Relaxed point defects in Pt2Ga2Al (P-3m1)

Each is one defect in a periodic cell, named by the atoms that it adds and removes. Nearby atoms may have rearranged, and its site needn't be the most stable one. Unless it was free, the lattice is the bulk crystal's, which may come from another functional.

One interstitial Cl atom (Al14ClGa28Pt28), relaxed in r2SCAN with the lattice free:
71
Lattice="-2.1051 11.0451 0.0136 12.7611 -14.7017 0.0024 -12.7829 14.6846 -10.4393" pbc="T T T"
Al -6.401 11.025 -10.425
Al -10.616 18.382 -10.417
Al -12.761 22.043 -10.397
Pt -8.452 17.183 -9.667
Pt -4.292 9.766 -9.556
Pt -10.646 13.456 -9.552
Pt -6.421 13.477 -9.563
Pt 0 2.437 -9.539
Pt -2.129 6.065 -9.547
Pt -10.647 20.833 -9.546
Ga -10.63 15.912 -8.908
Ga -2.203 8.42 -8.573
Ga -6.454 8.615 -8.578
Ga -4.397 12.261 -8.57
Ga -6.329 15.866 -8.556
Ga 0.025 4.91 -8.54
Ga -8.493 12.231 -8.549
Pt -2.203 10.958 -7.811
Ga -8.032 17.421 -7.175
Ga 2.118 -1.453 -7.031
Ga -0.186 2.541 -7.023
Ga -2.099 6.074 -7.009
Ga -4.386 9.731 -6.996
Ga -8.52 9.811 -7.021
Ga -6.393 13.5 -7.013
Cl 2.677 1.526 -6.75
Pt 4.266 -2.393 -6.024
Pt -4.266 4.893 -6.013
Pt 0.063 4.875 -6.018
Pt -6.432 8.548 -6.01
Pt -2.131 8.547 -6.027
Pt -4.269 12.258 -6.023
Al 0.086 0.04 -5.152
Al -6.383 11.03 -5.166
Al -2.148 3.673 -5.14
Al 0.025 7.327 -5.14
Al -4.218 7.37 -5.062
Al 4.278 0.043 -4.945
Al 2.17 3.674 -4.933
Pt 2.144 -1.251 -4.376
Pt -0.007 2.464 -4.369
Pt 4.259 -4.89 -4.324
Pt -2.091 6.111 -4.327
Pt -4.189 9.844 -4.347
Pt -6.37 13.476 -4.31
Pt 4.372 2.521 -4.229
Ga 2.15 1.231 -3.528
Ga 8.554 -9.787 -3.311
Ga 6.448 -6.083 -3.32
Ga 4.263 -2.48 -3.31
Ga 0.007 4.919 -3.306
Ga -2.066 8.605 -3.323
Ga -4.209 12.279 -3.316
Ga 2.145 -1.219 -1.852
Ga 4.267 -4.904 -1.81
Ga 8.538 -4.875 -1.824
Ga 6.402 -1.212 -1.807
Ga 0.011 2.453 -1.847
Ga 4.286 2.475 -1.798
Ga -2.092 6.129 -1.807
Pt 2.125 1.224 -0.986
Pt 8.567 -9.822 -0.812
Pt 6.403 -6.068 -0.82
Pt 4.257 -2.439 -0.797
Pt 8.535 -2.439 -0.782
Pt 0.037 4.905 -0.788
Pt -2.092 8.584 -0.797
Al -2.113 11.031 -0.079
Al 10.657 -11.042 0.005
Al 8.546 -7.345 -0.024
Al 4.273 0.021 0.005
